Relaxed surfaces of BaNbTi8AlGa26O5 (I4mm)

Miller indices refer to the conventional cell with roughly a = 3.8 Å, c = 85.6 Å. A slab's termination, or an adsorbate's site, needn't be the most stable one. Unless it was free, the lattice is the bulk crystal's, which may come from another functional.

A (001) slab (1 Al, 1 Ba, 26 Ga, 1 Nb, 5 O and 8 Ti atoms), relaxed in r2SCAN with the first 32 atoms held:
42
Lattice="3.8143 0 0 0 3.8143 0 0 0 56.4978" pbc="T T F"
Ga 1.907 0 12.248
Ga 0 1.907 12.248
Ti 1.907 1.907 14.297
Ga 0 0 14.48
Ga 1.907 0 16.516
Ga 0 1.907 16.516
Ti 0 0 18.651
Ga 1.907 1.907 18.73
Ga 1.907 0 20.848
Ga 0 1.907 20.848
Ga 0 0 23.026
Ti 1.907 1.907 23.001
Ga 1.907 0 25.177
Ga 0 1.907 25.177
Ti 0 0 27.343
Ga 1.907 1.907 27.34
Ga 1.907 0 29.507
Ga 0 1.907 29.507
Ga 0 0 31.653
Ti 1.907 1.907 31.687
Ga 1.907 0 33.838
Ga 0 1.907 33.838
Ti 0 0 36.035
Ga 1.907 1.907 35.955
Ga 1.907 0 38.158
Ga 0 1.907 38.158
Ga 0 0 40.183
Ti 1.907 1.907 40.415
Ga 1.907 0 42.374
Ga 0 1.907 42.374
O 1.907 0 44.392
O 0 1.907 44.392
Ga 1.907 0 7.824
Ga 0 1.907 7.824
Nb 0 0 10.042
Ga 1.907 1.907 10.002
Al 0 0 44.642
O 0 0 46.483
Ba 1.907 1.907 46.505
Ti 0 0 48.41
O 1.907 0 48.542
O 0 1.907 48.542
